Relaxed surfaces of AgMg2InTe4 (I-42m)

Miller indices refer to the conventional cell with roughly a = 6.5 Å, c = 12.8 Å. A slab's termination, or an adsorbate's site, needn't be the most stable one. Unless it was free, the lattice is the bulk crystal's, which may come from another functional.

A (110) slab (3 Ag, 3 In, 6 Mg and 12 Te atoms), relaxed in r2SCAN with the first 8 atoms held:
24
Lattice="7.8823 0 0 -2.4946 7.4771 0 0 0 25.9213" pbc="T T F"
Ag 0 0 11.808
Te 0.04 2.812 11.808
In 2.694 3.739 11.808
Te 2.733 6.549 11.808
Mg 3.941 0 14.112
Te 4.001 2.797 14.111
Mg -1.247 3.739 14.112
Te -1.187 6.535 14.113
Te -0.056 2.871 7.038
Te 2.646 6.622 7.038
In 7.492 0.281 7.823
Ag 2.283 4.034 7.871
Mg -1.192 3.706 9.433
Mg 1.494 7.435 9.433
Te -1.139 6.5 9.547
Te 4.05 2.761 9.556
In 7.833 0.036 16.406
Te 0.132 2.845 16.379
Te 2.731 6.451 16.379
Ag 2.969 3.54 16.657
Mg 3.619 0.389 18.132
Mg 6.164 3.921 18.132
Te -1.292 6.611 18.741
Te 3.921 2.854 19.153

A (102) slab (5 Ag, 5 In, 10 Mg and 20 Te atoms), relaxed in r2SCAN:
40
Lattice="6.5167 0 0 0 18.2608 0 0 0 23.5481" pbc="T T F"
Te 4.941 2.181 6.88
Te 4.78 15.965 6.927
Te 4.825 11.213 7.01
Te 4.864 6.659 7.223
Ag 5.982 13.648 7.687
Mg 6.153 18.106 7.766
Mg 6.153 9.026 7.906
In 6.157 4.334 7.969
Te 1.724 13.607 9.32
Mg 3.446 15.842 9.294
Ag 3.659 2.093 9.359
In 3.385 11.356 9.36
Te 1.81 18.165 9.467
Mg 3.295 6.684 9.555
Te 1.778 9.005 9.575
Te 1.788 4.317 9.684
Mg 0.125 13.57 11.575
Te 4.961 11.309 11.732
Te 5.002 15.838 11.708
Te 5.002 2.078 11.841
Te 4.961 6.608 11.816
Ag 0 8.958 11.774
In 0.213 18.089 11.774
Mg 0.125 4.347 11.973
Te 1.788 13.599 13.864
Te 1.778 8.912 13.973
Mg 3.295 11.233 13.993
Te 1.81 18.013 14.081
Te 1.724 4.31 14.228
In 3.385 6.561 14.188
Ag 3.659 15.824 14.189
Mg 3.446 2.075 14.254
Mg 6.153 8.891 15.642
In 6.157 13.582 15.579
Mg 6.153 18.071 15.782
Ag 5.982 4.268 15.862
Te 4.864 11.258 16.325
Te 4.825 6.704 16.538
Te 4.78 1.952 16.622
Te 4.941 15.736 16.668

A (101) slab (6 Ag, 6 In, 12 Mg and 24 Te atoms), relaxed in r2SCAN with the first 26 atoms held:
48
Lattice="7.8823 0 0 -2.4946 11.8676 0 0 0 31.8193" pbc="T T F"
Mg 3.941 5.368 11.555
Mg -1.247 11.301 11.555
Te -0.039 1.808 12.286
Te 2.655 7.742 12.286
Ag 5.188 1.223 13.006
Ag 0 7.157 13.006
Te 3.881 3.607 13.727
Te -1.307 9.541 13.727
Mg 1.247 3.012 14.458
Mg 3.941 8.946 14.458
Te -0.04 5.385 15.19
Te 2.653 11.319 15.19
In 5.188 4.801 15.91
In 0 10.735 15.91
Te 1.187 1.249 16.629
Te 3.881 7.183 16.629
Mg 6.436 0.657 17.361
Mg 1.247 6.591 17.361
Te 5.15 3.031 18.092
Te -0.039 8.965 18.092
Ag 2.495 2.446 18.813
Ag 5.188 8.38 18.813
Te 1.187 4.83 19.534
Te 3.881 10.763 19.534
Mg 6.436 4.235 20.264
Mg 1.247 10.169 20.264
Te 1.56 8.386 7.679
Te 6.621 2.74 7.773
Ag 7.428 0.316 8.301
Mg -0.649 7.832 9.038
Mg 4.381 2.115 9.248
Te 2.721 4.289 9.28
Te 5.396 9.886 9.474
In 2.637 9.345 9.975
In 0.154 3.552 10.07
Te 1.422 11.797 10.831
Te 6.612 5.885 10.855
Te 2.412 0.64 20.978
Te 5.019 6.586 20.978
In 7.582 0.229 21.732
In 2.402 5.827 21.854
Te 1.008 8.287 22.346
Te 6.43 2.622 22.541
Mg 3.692 2.424 22.647
Mg -1.737 8.352 22.712
Ag 3.001 9.513 23.531
Te 2.441 4.315 24.084
Te 5.332 10.541 24.1

A (211) slab (4 Ag, 4 In, 8 Mg and 16 Te atoms), relaxed in r2SCAN with the first 12 atoms held:
32
Lattice="7.8823 0 0 -0.1992 12.1254 0 0 0 25.4076" pbc="T T F"
Ag 2.495 6.916 10.752
Te 7.722 7.775 11.105
Mg 1.247 2.582 11.462
Te 6.496 3.454 11.819
In 7.683 10.374 12.173
Te 5.03 11.231 12.525
Mg 6.436 6.041 12.883
Te 3.802 6.911 13.242
Ag 5.188 1.707 13.593
Te 2.533 2.566 13.946
Mg 3.742 9.499 14.304
Te 1.108 10.37 14.661
Te 6.501 5.454 7.593
Te 4.877 0.972 7.979
Mg 1.049 6.379 8.59
Te 3.247 8.652 8.607
Ag 7.226 0.334 8.897
In 5.295 3.439 9.272
Mg 5.462 7.295 9.352
Te 2.559 4.257 9.587
Mg 3.831 11.151 9.903
Te 1.216 12.09 10.457
In 2.546 5.133 15.154
Te 7.724 6.02 15.343
Ag 7.121 8.707 15.805
Mg 1.34 0.85 15.852
Te 6.549 1.661 16.064
Mg 5.931 4.288 16.589
Te 4.745 9.32 16.901
In 4.468 12.023 17.184
Te 3.718 5.386 17.574
Te 2.478 0.909 18.309
